Relaxed structures: F-43m GaAs(110) on P2/c YTaO4(001)

4 cells of GaAs(110) on 3 of YTaO4(001), with [001] along [010]; the film is strained by −3.9% and −4.1% in the plane and +2.5% along its normal. The learned potential PET-MAD placed the film on the substrate, for up to three pairs of terminations. DFT then relaxed up to 6 Å on each side of the interface, with the rest of the substrate held and the rest of the film rigid, and the same atoms of each slab alone.

The interface (48 As, 48 Ga, 84 O, 21 Ta and 21 Y atoms), relaxed in r2SCAN+rVV10:
222
Lattice="0 5.4317 0 -15.3247 0 0 0 0 56" pbc="T T F"
O -15.123 2.719 6.699
O -10.015 2.719 6.699
O -4.907 2.719 6.699
O -12.018 0.319 6.87
O -6.91 0.319 6.87
O -1.802 0.319 6.87
Ta -10.916 1.507 7.746
Ta -5.808 1.507 7.746
Ta -0.699 1.507 7.746
Y -13.495 4.14 7.789
Y -8.387 4.14 7.789
Y -3.278 4.14 7.789
O -14.704 0.375 8.498
O -9.596 0.375 8.498
O -4.487 0.375 8.498
O -12.231 2.471 8.838
O -7.123 2.471 8.838
O -2.015 2.471 8.838
O -14.879 2.992 9.309
O -9.77 2.992 9.309
O -4.662 2.992 9.309
O -12.284 5.033 9.563
O -7.175 5.033 9.563
O -2.067 5.033 9.563
Y -13.68 1.291 10.389
Y -8.571 1.291 10.389
Y -3.463 1.291 10.389
Ta -11.111 3.819 10.4
Ta -6.002 3.819 10.4
Ta -0.894 3.819 10.4
O -15.076 5.043 11.207
O -9.968 5.043 11.207
O -4.86 5.043 11.207
O -12.457 3.033 11.614
O -7.348 3.033 11.614
O -2.24 3.033 11.614
O -15.19 2.419 11.825
O -10.082 2.419 11.825
O -4.973 2.419 11.825
O -12.599 0.444 12.241
O -7.491 0.444 12.241
O -2.383 0.444 12.241
Ta -11.417 1.658 13.034
Ta -6.309 1.658 13.034
Ta -1.201 1.658 13.034
Y -13.971 4.16 13.034
Y -8.863 4.16 13.034
Y -3.755 4.16 13.034
O -10.236 0.444 13.827
O -5.127 0.444 13.827
O -0.019 0.444 13.827
O -12.748 2.378 14.309
O -7.64 2.378 14.309
O -2.532 2.378 14.309
O -10.387 3.053 14.388
O -5.279 3.053 14.388
O -0.17 3.053 14.388
O -12.9 4.988 14.871
O -7.791 4.988 14.871
O -2.683 4.988 14.871
Y -14.272 1.271 15.663
Y -9.164 1.271 15.663
Y -4.056 1.271 15.663
Ta -11.718 3.774 15.663
Ta -6.61 3.774 15.663
Ta -1.502 3.774 15.663
O -10.536 4.988 16.456
O -5.428 4.988 16.456
O -0.32 4.988 16.456
O -13.049 3.053 16.938
O -7.941 3.053 16.938
O -2.833 3.053 16.938
O -10.687 2.378 17.017
O -5.579 2.378 17.017
O -0.471 2.378 17.017
O -13.2 0.444 17.5
O -8.092 0.444 17.5
O -2.984 0.444 17.5
Ta -12.019 1.658 18.292
Ta -6.91 1.658 18.292
Ta -1.802 1.658 18.292
Y -14.573 4.16 18.292
Y -9.465 4.16 18.292
Y -4.356 4.16 18.292
O -10.837 0.444 19.085
O -5.729 0.444 19.085
O -0.621 0.444 19.085
O -8.251 2.368 19.513
O -3.13 2.394 19.531
O -13.377 2.399 19.556
O -11.017 3.073 19.624
O -5.879 3.039 19.708
O -0.767 3.065 19.745
O -8.378 4.922 20.127
O -13.508 5.039 20.143
O -3.276 4.983 20.119
Y -9.729 1.182 20.864
Y -4.639 1.229 20.914
Ta -12.389 3.756 20.929
Y -14.86 1.357 20.998
Ta -7.232 3.701 20.956
Ta -2.095 3.811 20.971
O -6.158 5.034 21.786
O -11.302 5.095 21.784
O -0.971 5.138 21.774
O -8.503 2.721 22.055
O -3.434 2.864 22.059
O -13.709 3.163 22.14
O -11.206 2.267 22.159
O -6.08 2.395 22.382
O -1.033 2.596 22.473
O -3.528 0.147 22.73
O -8.779 0.056 22.822
O -13.87 0.584 22.999
Ta -12.055 0.89 23.369
Ta -7.353 1.188 23.368
Ta -2.379 1.463 23.449
Y -4.886 4.007 23.587
Y -15.156 4.312 23.617
Y -9.918 3.595 23.682
O -6.121 0.284 24.308
O -11.573 4.84 24.271
O -1.089 0.597 24.383
O -11.463 2.055 24.732
O -8.181 2.203 24.686
O -3.572 2.224 24.653
As -13.581 3.93 26.286
As -5.74 3.735 26.424
As -1.919 3.939 26.372
As -9.602 4.137 26.528
Ga -7.816 2.594 26.637
Ga -11.527 2.693 26.556
Ga -3.766 2.48 26.686
Ga -0.081 2.64 27.04
As -7.692 1.07 28.536
As -11.575 1.153 28.485
Ga -5.804 5.023 28.459
Ga -13.439 5.081 28.465
As -3.848 0.962 28.551
Ga -1.933 4.994 28.569
As -0.051 1.002 28.716
Ga -9.656 5.172 28.652
Ga -3.897 2.319 30.584
Ga -11.566 2.357 30.599
Ga -7.683 2.366 30.593
As -1.974 3.735 30.629
As -13.439 3.822 30.573
As -9.633 3.766 30.619
As -5.779 3.795 30.58
Ga -0.017 2.397 30.679
As -11.538 1.054 32.654
As -7.707 1.054 32.654
As -3.876 1.054 32.654
As -0.045 1.054 32.654
Ga -13.454 5.072 32.655
Ga -9.623 5.072 32.655
Ga -5.792 5.072 32.655
Ga -1.961 5.072 32.655
Ga -11.539 2.356 34.702
Ga -7.707 2.356 34.702
Ga -3.876 2.356 34.702
Ga -0.045 2.356 34.702
As -13.454 3.77 34.701
As -9.623 3.77 34.701
As -5.792 3.77 34.701
As -1.96 3.77 34.701
As -11.538 1.054 36.748
As -7.707 1.054 36.748
As -3.876 1.054 36.748
As -0.045 1.054 36.748
Ga -13.454 5.072 36.749
Ga -9.623 5.072 36.749
Ga -5.792 5.072 36.749
Ga -1.961 5.072 36.749
Ga -11.539 2.356 38.796
Ga -7.707 2.356 38.796
Ga -3.876 2.356 38.796
Ga -0.045 2.356 38.796
As -13.454 3.77 38.795
As -9.623 3.77 38.795
As -5.792 3.77 38.795
As -1.96 3.77 38.795
As -11.538 1.054 40.842
As -7.707 1.054 40.842
As -3.876 1.054 40.842
As -0.045 1.054 40.842
Ga -13.454 5.072 40.843
Ga -9.623 5.072 40.843
Ga -5.792 5.072 40.843
Ga -1.961 5.072 40.843
Ga -11.539 2.356 42.89
Ga -7.707 2.356 42.89
Ga -3.876 2.356 42.89
Ga -0.045 2.356 42.89
As -13.454 3.77 42.889
As -9.623 3.77 42.889
As -5.792 3.77 42.889
As -1.96 3.77 42.889
Ga -13.455 5.09 44.908
Ga -9.624 5.09 44.908
Ga -5.793 5.09 44.908
Ga -1.962 5.09 44.908
As -11.54 1.081 44.959
As -7.709 1.081 44.959
As -3.878 1.081 44.959
As -0.046 1.081 44.959
As -13.458 3.77 46.942
As -9.627 3.77 46.942
As -5.796 3.77 46.942
As -1.964 3.77 46.942
Ga -11.542 2.339 47.085
Ga -7.711 2.339 47.085
Ga -3.879 2.339 47.085
Ga -0.048 2.339 47.085
Ga -13.461 0.061 48.605
Ga -9.63 0.061 48.605
Ga -5.799 0.061 48.605
Ga -1.968 0.061 48.605
As -11.546 1.272 49.312
As -7.715 1.272 49.312
As -3.884 1.272 49.312
As -0.053 1.272 49.312

The strained slab of F-43m GaAs(110) alone (48 As and 48 Ga atoms), relaxed in r2SCAN+rVV10:
96
Lattice="0 5.4317 0 -15.3247 0 0 0 0 38.4" pbc="T T F"
As -13.45 3.969 7.651
As -9.619 3.969 7.651
As -5.788 3.969 7.651
As -1.957 3.969 7.651
Ga -11.535 2.756 8.363
Ga -7.704 2.756 8.363
Ga -3.873 2.756 8.363
Ga -0.042 2.756 8.363
Ga -13.448 5.031 9.881
Ga -9.617 5.03 9.881
Ga -5.786 5.031 9.881
Ga -1.955 5.031 9.881
As -11.533 1.036 10.026
As -7.702 1.036 10.026
As -3.87 1.036 10.026
As -0.039 1.036 10.026
As -13.449 3.783 12.005
As -9.618 3.783 12.005
As -5.787 3.783 12.005
As -1.956 3.783 12.005
Ga -11.533 2.356 12.065
Ga -7.702 2.356 12.065
Ga -3.871 2.356 12.065
Ga -0.04 2.356 12.065
As -11.534 1.037 14.084
As -7.703 1.037 14.084
As -3.872 1.037 14.084
As -0.04 1.037 14.084
Ga -13.45 5.055 14.084
Ga -9.618 5.055 14.084
Ga -5.787 5.055 14.084
Ga -1.956 5.055 14.084
Ga -11.534 2.339 16.131
Ga -7.703 2.339 16.131
Ga -3.872 2.339 16.131
Ga -0.041 2.339 16.131
As -13.449 3.753 16.131
As -9.618 3.753 16.131
As -5.787 3.753 16.131
As -1.956 3.753 16.131
As -11.534 1.037 18.178
As -7.703 1.037 18.178
As -3.872 1.037 18.178
As -0.04 1.037 18.178
Ga -13.45 5.055 18.178
Ga -9.618 5.055 18.178
Ga -5.787 5.055 18.178
Ga -1.956 5.055 18.178
Ga -11.534 2.339 20.226
Ga -7.703 2.339 20.226
Ga -3.872 2.339 20.226
Ga -0.041 2.339 20.226
As -13.449 3.753 20.225
As -9.618 3.753 20.225
As -5.787 3.753 20.225
As -1.956 3.753 20.225
As -11.534 1.037 22.272
As -7.703 1.037 22.272
As -3.872 1.037 22.272
As -0.04 1.037 22.272
Ga -13.45 5.055 22.273
Ga -9.618 5.055 22.273
Ga -5.787 5.055 22.273
Ga -1.956 5.055 22.273
Ga -11.534 2.339 24.32
Ga -7.703 2.339 24.32
Ga -3.872 2.339 24.32
Ga -0.041 2.339 24.32
As -13.449 3.753 24.319
As -9.618 3.753 24.319
As -5.787 3.753 24.319
As -1.956 3.753 24.319
Ga -13.451 5.073 26.338
Ga -9.62 5.073 26.338
Ga -5.788 5.073 26.338
Ga -1.957 5.073 26.338
As -11.536 1.064 26.388
As -7.704 1.064 26.388
As -3.873 1.064 26.388
As -0.042 1.064 26.388
As -13.454 3.753 28.372
As -9.622 3.753 28.372
As -5.791 3.753 28.372
As -1.96 3.753 28.372
Ga -11.537 2.322 28.514
Ga -7.706 2.322 28.514
Ga -3.875 2.322 28.514
Ga -0.044 2.322 28.514
Ga -13.457 0.044 30.035
Ga -9.626 0.044 30.035
Ga -5.795 0.044 30.035
Ga -1.963 0.044 30.035
As -11.542 1.255 30.742
As -7.71 1.255 30.742
As -3.879 1.255 30.742
As -0.048 1.255 30.742
